Relaxed surfaces of FeCo2 (I4/mmm)

Miller indices refer to the conventional cell with roughly a = 2.8 Å, c = 8.5 Å. A slab's termination, or an adsorbate's site, needn't be the most stable one. Unless it was free, the lattice is the bulk crystal's, which may come from another functional.

A (110) slab with O added as an adsorbate (Co30Fe15O, net moment 96.1 μB), relaxed in RPBE with the first 27 atoms held:
46
Lattice="-6.0581 4.3006 0 -6.0581 -4.3006 0 0 0 22.2175" pbc="T T F"
Fe -8.077 0 5.776
Fe -4.039 0 5.776
Fe 0 0 5.776
Co -8.077 -2.863 5.909
Co -4.039 -2.863 5.909
Co -6.058 -1.438 5.909
Co -6.058 1.438 5.909
Co -8.077 2.863 5.909
Co -4.039 2.863 5.909
Co -6.058 -2.903 7.822
Co -8.077 -1.398 7.822
Co -4.039 -1.398 7.822
Fe -10.097 0 7.833
Fe -6.058 0 7.833
Fe -2.019 0 7.833
Co -8.077 1.398 7.822
Co -4.039 1.398 7.822
Co -6.058 2.903 7.822
Co -10.097 -1.418 9.859
Co -6.058 -1.418 9.859
Co -2.019 -1.418 9.859
Fe -8.077 0 9.859
Fe -4.039 0 9.859
Fe 0 0 9.859
Co -10.097 1.418 9.859
Co -6.058 1.418 9.859
Co -2.019 1.418 9.859
Co -6.058 -2.903 11.865
Co -8.066 -1.401 11.924
Co -4.05 -1.401 11.924
Fe -10.108 0.007 11.906
Fe -6.058 0.011 11.851
Fe -2.008 0.007 11.906
Co -8.097 1.398 11.882
Co -4.02 1.398 11.882
Co -6.058 2.889 11.865
Co -6.058 1.435 13.776
Co -8.136 2.818 13.793
Co -3.98 2.818 13.793
Co -7.979 -2.883 13.897
Co -4.137 -2.883 13.897
Co -6.058 -1.266 13.856
Fe -8.113 0.056 13.917
Fe -4.003 0.056 13.917
Fe -6.058 4.085 13.983
O -6.058 -2.858 14.888

A (110) slab with O added as an adsorbate (Co30Fe15O, net moment 96 μB), relaxed in RPBE with the first 27 atoms held:
46
Lattice="-6.0581 4.3006 0 -6.0581 -4.3006 0 0 0 22.2175" pbc="T T F"
Fe -8.077 0 5.776
Fe -4.039 0 5.776
Fe 0 0 5.776
Co -8.077 -2.863 5.909
Co -4.039 -2.863 5.909
Co -6.058 -1.438 5.909
Co -6.058 1.438 5.909
Co -8.077 2.863 5.909
Co -4.039 2.863 5.909
Co -6.058 -2.903 7.822
Co -8.077 -1.398 7.822
Co -4.039 -1.398 7.822
Fe -10.097 0 7.833
Fe -6.058 0 7.833
Fe -2.019 0 7.833
Co -8.077 1.398 7.822
Co -4.039 1.398 7.822
Co -6.058 2.903 7.822
Co -10.097 -1.418 9.859
Co -6.058 -1.418 9.859
Co -2.019 -1.418 9.859
Fe -8.077 0 9.859
Fe -4.039 0 9.859
Fe 0 0 9.859
Co -10.097 1.418 9.859
Co -6.058 1.418 9.859
Co -2.019 1.418 9.859
Co -6.073 -2.904 11.875
Co -8.078 -1.394 11.892
Co -4.052 -1.413 11.914
Fe -10.105 0.021 11.901
Fe -6.064 -0.009 11.881
Fe -2.019 -0.012 11.872
Co -8.081 1.403 11.896
Co -4.04 1.397 11.886
Co -6.056 2.908 11.894
Co -2.022 -1.429 13.794
Co -6.07 1.447 13.796
Co -2.081 1.417 13.782
Co -4.047 2.847 13.789
Co -6.056 -1.419 13.891
Fe -8.063 -0.012 13.908
Fe -4.043 0.032 13.919
Co -10.039 1.436 13.893
Fe -6.069 4.275 14.009
O -5.511 -2.841 15.033

A (110) slab with O added as an adsorbate (Co30Fe15O, net moment 96.2 μB), relaxed in RPBE with the first 27 atoms held:
46
Lattice="-6.0581 4.3006 0 -6.0581 -4.3006 0 0 0 22.2175" pbc="T T F"
Fe -8.077 0 5.776
Fe -4.039 0 5.776
Fe 0 0 5.776
Co -8.077 -2.863 5.909
Co -4.039 -2.863 5.909
Co -6.058 -1.438 5.909
Co -6.058 1.438 5.909
Co -8.077 2.863 5.909
Co -4.039 2.863 5.909
Co -6.058 -2.903 7.822
Co -8.077 -1.398 7.822
Co -4.039 -1.398 7.822
Fe -10.097 0 7.833
Fe -6.058 0 7.833
Fe -2.019 0 7.833
Co -8.077 1.398 7.822
Co -4.039 1.398 7.822
Co -6.058 2.903 7.822
Co -10.097 -1.418 9.859
Co -6.058 -1.418 9.859
Co -2.019 -1.418 9.859
Fe -8.077 0 9.859
Fe -4.039 0 9.859
Fe 0 0 9.859
Co -10.097 1.418 9.859
Co -6.058 1.418 9.859
Co -2.019 1.418 9.859
Co -6.039 -2.902 11.919
Co -8.097 -1.398 11.919
Co -4.039 -1.384 11.87
Fe -10.097 0 11.87
Fe -6.08 0 11.866
Fe -1.997 0 11.866
Co -8.097 1.398 11.919
Co -4.039 1.384 11.87
Co -6.039 2.902 11.919
Co -6.115 -1.378 13.796
Co -1.963 -1.378 13.796
Co -6.115 1.378 13.796
Co -1.963 1.378 13.796
Co -4.039 -2.655 13.876
Fe -4.039 0 13.916
Co -4.039 2.655 13.876
Fe -12.04 0 14.019
Fe -8.154 0 14.019
O -10.097 0 14.841
